Relaxed structures: R3m InSe(0001) on P4/nmm NdOCl(001)

6 cells of InSe(0001) on 5 of NdOCl(001), with [1-210] along [100]; the film is strained by +0.2% and −3.6% in the plane and +1.2% along its normal. The learned potential PET-MAD placed the film on the substrate, for up to three pairs of terminations. DFT then relaxed up to 6 Å on each side of the interface, with the rest of the substrate held and the rest of the film rigid, and the same atoms of each slab alone.

The interface (30 Cl, 36 In, 30 Nd, 30 O and 36 Se atoms), relaxed in r2SCAN+rVV10:
162
Lattice="4.0312 0 0 0 20.1559 0 0 0 60.48" pbc="T T F"
Cl 2.015 0.002 7.914
Cl 2.015 4.033 7.914
Cl 2.015 8.064 7.914
Cl 2.015 12.095 7.914
Cl 2.015 16.127 7.914
Nd 0.002 2.016 9.351
Nd 0.002 6.047 9.351
Nd 0.002 10.078 9.351
Nd 0.002 14.109 9.351
Nd 0.002 18.14 9.351
O 0.005 0.001 10.597
O 2.02 2.016 10.594
O 0.005 4.033 10.597
O 2.02 6.048 10.594
O 0.005 8.064 10.597
O 2.02 10.079 10.594
O 0.005 12.095 10.597
O 2.02 14.11 10.594
O 0.005 16.126 10.597
O 2.02 18.141 10.594
Nd 2.018 0.002 11.834
Nd 2.018 4.033 11.834
Nd 2.018 8.064 11.834
Nd 2.018 12.095 11.834
Nd 2.018 16.126 11.834
Cl 0 2.016 13.226
Cl 0 6.047 13.226
Cl 0 10.078 13.226
Cl 0 14.109 13.226
Cl 0 18.14 13.226
Cl 2.016 0 14.958
Cl 2.016 4.031 14.958
Cl 2.016 8.062 14.958
Cl 2.016 12.094 14.958
Cl 2.016 16.125 14.958
Nd 0 2.016 16.289
Nd 0 6.047 16.289
Nd 0 10.078 16.289
Nd 0 14.109 16.289
Nd 0 18.14 16.289
O 0 0 17.475
O 2.016 2.016 17.475
O 0 4.031 17.475
O 2.016 6.047 17.475
O 0 8.062 17.475
O 2.016 10.078 17.475
O 0 12.094 17.475
O 2.016 14.109 17.475
O 0 16.125 17.475
O 2.016 18.14 17.475
Nd 2.016 0 18.66
Nd 2.016 4.031 18.66
Nd 2.016 8.062 18.66
Nd 2.016 12.094 18.66
Nd 2.016 16.125 18.66
Cl 0 2.016 19.991
Cl 0 6.047 19.991
Cl 0 10.078 19.991
Cl 0 14.109 19.991
Cl 0 18.14 19.991
Cl 2.016 0 21.723
Cl 2.016 4.031 21.723
Cl 2.016 8.062 21.723
Cl 2.016 12.094 21.723
Cl 2.016 16.125 21.723
Nd 0 2.011 23.066
Nd 0.008 6.04 23.063
Nd 4.027 10.077 23.06
Nd 0.009 14.115 23.062
Nd 0 18.144 23.066
O 0.005 4.025 24.248
O 2.027 6.042 24.245
O 0.002 8.058 24.245
O 2.007 10.077 24.242
O 0.003 12.096 24.245
O 2.029 14.113 24.245
O 0.005 16.13 24.248
O 4.03 -0.001 24.251
O 2.015 2.012 24.25
O 2.014 18.143 24.25
Nd 2.015 0 25.443
Nd 2.021 4.025 25.436
Nd 2.018 8.058 25.427
Nd 2.019 12.096 25.426
Nd 2.021 16.13 25.436
Cl 4.008 2 26.845
Cl 0.077 6.018 26.828
Cl 3.942 10.076 26.822
Cl 0.085 14.131 26.825
Cl 3.999 18.154 26.844
Se 3.054 0.03 30.071
Se 1.072 3.416 30.085
Se 3.037 6.781 30.119
Se 1.078 10.116 30.142
Se 3.038 13.445 30.118
Se 1.071 16.802 30.086
In 1.043 1.127 31.377
In 3.082 4.493 31.4
In 1.028 7.842 31.433
In 3.088 11.189 31.441
In 1.029 14.537 31.41
In 3.083 17.907 31.381
In 1.05 1.12 34.177
In 3.069 4.48 34.186
In 1.049 7.838 34.2
In 3.07 11.197 34.203
In 1.049 14.555 34.19
In 3.069 17.915 34.178
Se 3.067 0.035 35.492
Se 1.052 3.394 35.492
Se 3.067 6.754 35.492
Se 1.052 10.113 35.492
Se 3.067 13.472 35.492
Se 1.052 16.832 35.492
Se 3.066 2.285 38.632
Se 1.05 5.644 38.632
Se 3.066 9.004 38.632
Se 1.05 12.363 38.632
Se 3.066 15.722 38.632
Se 1.05 19.082 38.632
In 3.065 0.012 39.937
In 1.05 3.371 39.937
In 3.065 6.73 39.937
In 1.05 10.09 39.937
In 3.065 13.449 39.937
In 1.05 16.808 39.937
In 3.068 0.001 42.723
In 1.052 3.361 42.723
In 3.068 6.72 42.723
In 1.052 10.079 42.723
In 3.068 13.439 42.723
In 1.052 16.798 42.723
Se 3.067 2.275 44.028
Se 1.052 5.634 44.028
Se 3.067 8.993 44.028
Se 1.052 12.353 44.028
Se 3.067 15.712 44.028
Se 1.052 19.071 44.028
Se 1.05 1.165 47.168
Se 3.066 4.524 47.168
Se 1.05 7.884 47.168
Se 3.066 11.243 47.168
Se 1.05 14.602 47.168
Se 3.066 17.962 47.168
In 3.065 2.251 48.474
In 1.05 5.611 48.474
In 3.065 8.97 48.474
In 1.05 12.329 48.474
In 3.065 15.689 48.474
In 1.05 19.048 48.474
In 3.075 2.251 51.264
In 1.059 5.61 51.264
In 3.075 8.969 51.264
In 1.059 12.329 51.264
In 3.075 15.688 51.264
In 1.059 19.047 51.264
Se 1.059 1.165 52.571
Se 3.074 4.524 52.571
Se 1.059 7.883 52.571
Se 3.074 11.243 52.571
Se 1.059 14.602 52.571
Se 3.074 17.961 52.571

The strained slab of R3m InSe(0001) alone (36 In and 36 Se atoms), relaxed in r2SCAN+rVV10:
72
Lattice="4.0312 0 0 0 20.1559 0 0 0 35.84" pbc="T T F"
Se 3.079 0.034 6.682
Se 1.063 3.395 6.684
Se 3.081 6.753 6.684
Se 1.065 10.113 6.685
Se 3.082 13.471 6.683
Se 1.065 16.829 6.683
In 1.064 1.12 7.991
In 3.079 4.48 7.991
In 1.066 7.839 7.99
In 3.082 11.198 7.992
In 1.066 14.555 7.99
In 3.08 17.916 7.99
In 1.055 1.123 10.777
In 3.071 4.482 10.777
In 1.056 7.843 10.776
In 3.071 11.201 10.777
In 1.055 14.559 10.776
In 3.071 17.921 10.776
Se 3.071 0.038 12.079
Se 1.055 3.397 12.079
Se 3.071 6.757 12.079
Se 1.055 10.116 12.079
Se 3.071 13.475 12.079
Se 1.055 16.834 12.079
Se 3.069 2.288 15.219
Se 1.054 5.647 15.219
Se 3.069 9.006 15.219
Se 1.054 12.366 15.219
Se 3.069 15.725 15.219
Se 1.054 19.084 15.219
In 3.069 0.015 16.525
In 1.053 3.374 16.525
In 3.069 6.733 16.525
In 1.053 10.093 16.525
In 3.069 13.452 16.525
In 1.053 16.811 16.525
In 3.071 0.004 19.31
In 1.056 3.364 19.31
In 3.071 6.723 19.31
In 1.056 10.082 19.31
In 3.071 13.441 19.31
In 1.056 16.801 19.31
Se 3.071 2.277 20.616
Se 1.055 5.637 20.616
Se 3.071 8.996 20.616
Se 1.055 12.355 20.616
Se 3.071 15.715 20.616
Se 1.055 19.074 20.616
Se 1.054 1.168 23.755
Se 3.069 4.527 23.755
Se 1.054 7.887 23.755
Se 3.069 11.246 23.755
Se 1.054 14.605 23.755
Se 3.069 17.965 23.755
In 3.069 2.254 25.061
In 1.053 5.613 25.061
In 3.069 8.973 25.061
In 1.053 12.332 25.061
In 3.069 15.691 25.061
In 1.053 19.051 25.061
In 3.078 2.253 27.852
In 1.063 5.613 27.852
In 3.078 8.972 27.852
In 1.063 12.331 27.852
In 3.078 15.691 27.852
In 1.063 19.05 27.852
Se 1.062 1.168 29.158
Se 3.078 4.527 29.158
Se 1.062 7.886 29.158
Se 3.078 11.246 29.158
Se 1.062 14.605 29.158
Se 3.078 17.964 29.158
